Relaxed structures: Fm-3m MgO(100) on I-42m Cu2ZnGeS4(110)

9 cells of MgO(100) on 2 of Cu2ZnGeS4(110), with [01-3] along [1-11]; the film is strained by +3.0% and −3.0% in the plane and +0.3% along its normal. The learned potential PET-MAD placed the film on the substrate, for up to three pairs of terminations. DFT then relaxed up to 6 Å on each side of the interface, with the rest of the substrate held and the rest of the film rigid, and the same atoms of each slab alone.

The interface (24 Cu, 12 Ge, 81 Mg, 81 O, 48 S and 12 Zn atoms), relaxed in r2SCAN+rVV10:
258
Lattice="6.4677 0 0 2.0954 12.1741 0 0 0 56" pbc="T T F"
S 5.234 5.562 7.26
S 3.047 11.649 7.26
Cu 5.692 3.652 7.992
Cu 3.506 9.739 7.992
S 2.104 5.486 9.096
S 6.385 11.573 9.096
Ge 4.291 6.004 9.15
Ge 2.105 12.091 9.15
S 6.447 2.22 9.349
S 4.261 8.307 9.349
Zn 1.931 3.352 9.754
Zn 6.213 9.439 9.754
S 5.361 5.361 11.074
Cu 1.097 5.988 11.064
S 3.175 11.448 11.074
Cu 5.379 12.075 11.064
S 3.255 2.241 11.241
Cu 5.364 3.1 11.176
S 7.536 8.328 11.241
Cu 3.177 9.187 11.176
Zn 0 0 13.016
S 6.47 2.342 13.016
Ge 2.141 3.044 13.016
S 2.079 5.294 13.016
Zn 4.282 6.087 13.016
S 4.284 8.429 13.016
Ge 6.422 9.131 13.016
S 6.36 11.381 13.016
S 3.241 2.269 14.821
S 7.523 8.357 14.821
Cu 3.234 0 14.877
Cu 5.375 3.044 14.877
S 5.382 5.313 14.933
Cu 1.048 6.087 14.877
Cu 3.188 9.131 14.877
S 3.196 11.4 14.933
Ge 0 0 16.737
S 6.405 2.25 16.737
Zn 2.141 3.044 16.737
S 2.143 5.385 16.737
Ge 4.282 6.087 16.737
S 4.219 8.337 16.737
Zn 6.422 9.131 16.737
S 6.424 11.472 16.737
S 5.382 5.313 18.542
S 3.196 11.4 18.542
Cu 3.234 0 18.598
Cu 5.375 3.044 18.598
Cu 1.048 6.087 18.598
Cu 3.188 9.131 18.598
S 3.241 2.269 18.654
S 7.523 8.357 18.654
Zn 0 0 20.458
S 6.47 2.342 20.458
Ge 2.141 3.044 20.458
S 2.079 5.294 20.458
Zn 4.282 6.087 20.458
S 4.284 8.429 20.458
Ge 6.422 9.131 20.458
S 6.36 11.381 20.458
Cu 3.234 0 22.319
S 3.241 2.269 22.263
Cu 5.375 3.044 22.319
Cu 1.048 6.087 22.319
S 7.523 8.357 22.263
Cu 3.188 9.131 22.319
S 5.382 5.313 22.375
S 3.196 11.4 22.375
Zn 6.374 9.146 24.127
Ge 6.467 0.007 24.156
S 6.41 2.264 24.213
Zn 2.141 3.058 24.155
S 2.113 5.399 24.209
Ge 4.269 6.074 24.173
S 4.176 8.331 24.211
S 6.415 11.49 24.195
S 3.325 2.312 25.988
S 5.324 5.314 26.032
S 7.454 8.381 26.006
S 3.202 11.387 25.956
Cu 3.241 0.044 26.08
Cu 7.489 6.1 26.099
Cu 3.158 9.068 26.132
Cu 5.532 2.959 26.221
Zn 6.206 0.255 27.463
Zn 3.897 6.412 27.481
Ge 2.333 2.996 27.881
Ge 6.373 9.069 27.864
S 1.969 5.29 28.019
S 6.311 11.406 27.99
S 6.662 2.367 28.144
S 4.188 8.564 28.091
S 3.842 2.607 29.367
S 7.495 8.397 29.562
Cu 4.355 0.445 29.809
Cu 7.47 6.111 29.809
O 7.056 5.8 31.745
O 4.665 0.376 31.779
Mg 3.893 2.511 31.928
Mg 6.305 7.909 31.919
Mg 7.51 10.477 31.95
Mg 6.59 1.091 31.978
O 2.009 1.744 32.02
O 5.85 3.114 31.988
Mg 1.308 3.75 31.964
O 3.191 4.503 32.033
Mg 5.106 5.133 31.973
O 4.427 7.164 31.984
Mg 3.677 9.186 31.997
O 5.57 9.892 32.015
O 2.919 11.217 31.963
Mg 4.808 11.881 32.011
Mg 2.537 6.508 32.053
O 1.8 8.488 32.128
Mg 4.661 0.404 34.104
O 6.558 1.072 34.077
Mg 2.02 1.758 34.078
O 3.941 2.418 34.078
Mg 5.847 3.109 34.066
O 1.287 3.806 34.088
Mg 3.212 4.462 34.09
O 5.147 5.144 34.078
Mg 7.041 5.82 34.125
O 2.482 6.475 34.114
Mg 4.412 7.172 34.088
O 6.321 7.821 34.097
Mg 1.76 8.518 34.121
O 3.68 9.2 34.123
Mg 5.586 9.869 34.087
O 7.483 10.573 34.092
Mg 2.93 11.218 34.079
O 4.855 11.91 34.086
O 4.664 0.407 36.2
Mg 6.578 1.082 36.191
O 2.022 1.758 36.188
Mg 3.939 2.432 36.189
O 5.851 3.108 36.192
Mg 1.297 3.783 36.191
O 3.216 4.456 36.194
Mg 5.127 5.135 36.195
O 7.04 5.812 36.207
Mg 2.489 6.488 36.202
O 4.399 7.161 36.201
Mg 6.308 7.845 36.199
O 1.755 8.521 36.206
Mg 3.672 9.198 36.197
O 5.585 9.874 36.201
Mg 7.493 10.554 36.196
O 2.937 11.231 36.195
Mg 4.848 11.902 36.193
Mg 4.669 0.404 38.3
O 6.582 1.08 38.3
Mg 2.027 1.756 38.3
O 3.94 2.433 38.3
Mg 5.854 3.109 38.3
O 1.299 3.785 38.3
Mg 3.212 4.462 38.3
O 5.125 5.138 38.3
Mg 7.038 5.814 38.3
O 2.483 6.491 38.3
Mg 4.396 7.167 38.3
O 6.309 7.843 38.3
Mg 1.754 8.52 38.3
O 3.667 9.196 38.3
Mg 5.58 9.872 38.3
O 7.493 10.549 38.3
Mg 2.939 11.225 38.3
O 4.852 11.901 38.3
O 4.669 0.404 40.399
Mg 6.582 1.08 40.399
O 2.027 1.756 40.399
Mg 3.94 2.433 40.399
O 5.854 3.109 40.399
Mg 1.299 3.785 40.399
O 3.212 4.462 40.399
Mg 5.125 5.138 40.399
O 7.038 5.814 40.399
Mg 2.483 6.491 40.399
O 4.396 7.167 40.399
Mg 6.309 7.843 40.399
O 1.754 8.52 40.399
Mg 3.667 9.196 40.399
O 5.58 9.872 40.399
Mg 7.493 10.549 40.399
O 2.939 11.225 40.399
Mg 4.852 11.901 40.399
Mg 4.669 0.404 42.499
O 6.582 1.08 42.499
Mg 2.027 1.756 42.499
O 3.94 2.433 42.499
Mg 5.854 3.109 42.499
O 1.299 3.785 42.499
Mg 3.212 4.462 42.499
O 5.125 5.138 42.499
Mg 7.038 5.814 42.499
O 2.483 6.491 42.499
Mg 4.396 7.167 42.499
O 6.309 7.843 42.499
Mg 1.754 8.52 42.499
O 3.667 9.196 42.499
Mg 5.58 9.872 42.499
O 7.493 10.549 42.499
Mg 2.939 11.225 42.499
O 4.852 11.901 42.499
O 4.668 0.403 44.584
Mg 6.581 1.081 44.601
O 2.027 1.756 44.584
Mg 3.939 2.434 44.601
O 5.853 3.109 44.584
Mg 1.298 3.787 44.601
O 3.211 4.461 44.584
Mg 5.124 5.14 44.601
O 7.037 5.814 44.584
Mg 2.482 6.492 44.601
O 4.395 7.167 44.584
Mg 6.308 7.845 44.601
O 1.754 8.519 44.584
Mg 3.666 9.198 44.601
O 5.58 9.872 44.584
Mg 7.492 10.55 44.601
O 2.938 11.225 44.584
Mg 4.851 11.903 44.601
Mg 4.668 0.405 46.698
O 6.581 1.08 46.679
Mg 2.026 1.758 46.698
O 3.939 2.433 46.679
Mg 5.852 3.111 46.698
O 1.297 3.785 46.679
Mg 3.21 4.463 46.698
O 5.123 5.138 46.679
Mg 7.036 5.816 46.698
O 2.481 6.491 46.679
Mg 4.394 7.169 46.698
O 6.307 7.843 46.679
Mg 1.753 8.521 46.698
O 3.666 9.196 46.679
Mg 5.579 9.874 46.698
O 7.492 10.549 46.679
Mg 2.937 11.227 46.698
O 4.85 11.901 46.679
O 4.669 0.405 48.803
Mg 6.581 1.082 48.787
O 2.027 1.757 48.803
Mg 3.94 2.434 48.787
O 5.853 3.11 48.803
Mg 1.298 3.787 48.787
O 3.211 4.463 48.803
Mg 5.124 5.14 48.787
O 7.037 5.815 48.803
Mg 2.482 6.492 48.787
O 4.396 7.168 48.803
Mg 6.308 7.845 48.787
O 1.754 8.521 48.803
Mg 3.666 9.198 48.787
O 5.58 9.873 48.803
Mg 7.492 10.55 48.787
O 2.938 11.226 48.803
Mg 4.851 11.903 48.787

The strained slab of Fm-3m MgO(100) alone (81 Mg and 81 O atoms), relaxed in r2SCAN+rVV10:
162
Lattice="6.4677 0 0 2.0954 12.1741 0 0 0 30.24" pbc="T T F"
O 4.665 0.397 6.688
Mg 6.578 1.074 6.729
O 2.023 1.75 6.688
Mg 3.936 2.426 6.729
O 5.849 3.103 6.688
Mg 1.294 3.779 6.729
O 3.207 4.455 6.688
Mg 5.12 5.132 6.729
O 7.033 5.808 6.688
Mg 2.478 6.484 6.729
O 4.391 7.161 6.688
Mg 6.304 7.837 6.729
O 1.75 8.513 6.688
Mg 3.663 9.19 6.729
O 5.576 9.866 6.688
Mg 7.489 10.543 6.729
O 2.934 11.219 6.688
Mg 4.847 11.895 6.729
Mg 4.665 0.397 8.81
O 6.578 1.074 8.818
Mg 2.023 1.75 8.81
O 3.936 2.426 8.818
Mg 5.849 3.103 8.81
O 1.294 3.779 8.818
Mg 3.207 4.455 8.81
O 5.12 5.132 8.818
Mg 7.033 5.808 8.81
O 2.478 6.484 8.818
Mg 4.391 7.161 8.81
O 6.304 7.837 8.818
Mg 1.75 8.513 8.81
O 3.663 9.19 8.818
Mg 5.576 9.866 8.81
O 7.489 10.542 8.818
Mg 2.934 11.219 8.81
O 4.847 11.895 8.818
O 4.665 0.397 10.917
Mg 6.578 1.074 10.918
O 2.023 1.75 10.917
Mg 3.936 2.426 10.918
O 5.849 3.103 10.917
Mg 1.294 3.779 10.918
O 3.207 4.455 10.917
Mg 5.12 5.132 10.918
O 7.033 5.808 10.917
Mg 2.478 6.484 10.918
O 4.391 7.161 10.917
Mg 6.304 7.837 10.918
O 1.75 8.513 10.917
Mg 3.663 9.19 10.918
O 5.576 9.866 10.917
Mg 7.489 10.542 10.918
O 2.934 11.219 10.917
Mg 4.847 11.895 10.918
Mg 4.665 0.397 13.021
O 6.578 1.073 13.021
Mg 2.023 1.75 13.021
O 3.936 2.426 13.021
Mg 5.849 3.103 13.021
O 1.294 3.779 13.021
Mg 3.207 4.455 13.021
O 5.12 5.131 13.021
Mg 7.033 5.808 13.021
O 2.478 6.484 13.021
Mg 4.391 7.16 13.021
O 6.304 7.837 13.021
Mg 1.75 8.513 13.021
O 3.663 9.19 13.021
Mg 5.576 9.866 13.021
O 7.489 10.542 13.021
Mg 2.934 11.219 13.021
O 4.847 11.895 13.021
O 4.665 0.397 15.12
Mg 6.578 1.073 15.12
O 2.023 1.75 15.12
Mg 3.936 2.426 15.12
O 5.849 3.103 15.12
Mg 1.294 3.779 15.12
O 3.207 4.455 15.12
Mg 5.12 5.131 15.12
O 7.033 5.808 15.12
Mg 2.478 6.484 15.12
O 4.391 7.16 15.12
Mg 6.304 7.837 15.12
O 1.75 8.513 15.12
Mg 3.663 9.19 15.12
O 5.576 9.866 15.12
Mg 7.489 10.542 15.12
O 2.934 11.219 15.12
Mg 4.847 11.895 15.12
Mg 4.665 0.397 17.22
O 6.578 1.073 17.22
Mg 2.023 1.75 17.22
O 3.936 2.426 17.22
Mg 5.849 3.103 17.22
O 1.294 3.779 17.22
Mg 3.207 4.455 17.22
O 5.12 5.131 17.22
Mg 7.033 5.808 17.22
O 2.478 6.484 17.22
Mg 4.391 7.16 17.22
O 6.304 7.837 17.22
Mg 1.75 8.513 17.22
O 3.663 9.19 17.22
Mg 5.576 9.866 17.22
O 7.489 10.542 17.22
Mg 2.934 11.219 17.22
O 4.847 11.895 17.22
O 4.664 0.397 19.305
Mg 6.577 1.075 19.322
O 2.022 1.75 19.305
Mg 3.935 2.428 19.322
O 5.848 3.102 19.305
Mg 1.293 3.78 19.322
O 3.206 4.455 19.305
Mg 5.119 5.133 19.322
O 7.032 5.808 19.305
Mg 2.477 6.486 19.322
O 4.391 7.16 19.305
Mg 6.303 7.838 19.322
O 1.749 8.513 19.305
Mg 3.662 9.191 19.322
O 5.575 9.866 19.305
Mg 7.488 10.544 19.322
O 2.933 11.218 19.305
Mg 4.846 11.896 19.322
Mg 4.663 0.399 21.419
O 6.576 1.073 21.4
Mg 2.021 1.752 21.419
O 3.934 2.426 21.4
Mg 5.847 3.104 21.419
O 1.292 3.779 21.4
Mg 3.205 4.457 21.419
O 5.119 5.131 21.4
Mg 7.032 5.81 21.419
O 2.477 6.484 21.4
Mg 4.39 7.162 21.419
O 6.303 7.837 21.4
Mg 1.748 8.515 21.419
O 3.661 9.19 21.4
Mg 5.574 9.868 21.419
O 7.487 10.542 21.4
Mg 2.932 11.22 21.419
O 4.845 11.895 21.4
O 4.664 0.398 23.524
Mg 6.577 1.075 23.508
O 2.022 1.751 23.524
Mg 3.935 2.428 23.508
O 5.848 3.103 23.524
Mg 1.293 3.78 23.508
O 3.207 4.456 23.524
Mg 5.119 5.133 23.508
O 7.033 5.809 23.524
Mg 2.477 6.486 23.508
O 4.391 7.161 23.524
Mg 6.304 7.838 23.508
O 1.749 8.514 23.524
Mg 3.662 9.191 23.508
O 5.575 9.867 23.524
Mg 7.488 10.544 23.508
O 2.933 11.219 23.524
Mg 4.846 11.897 23.508
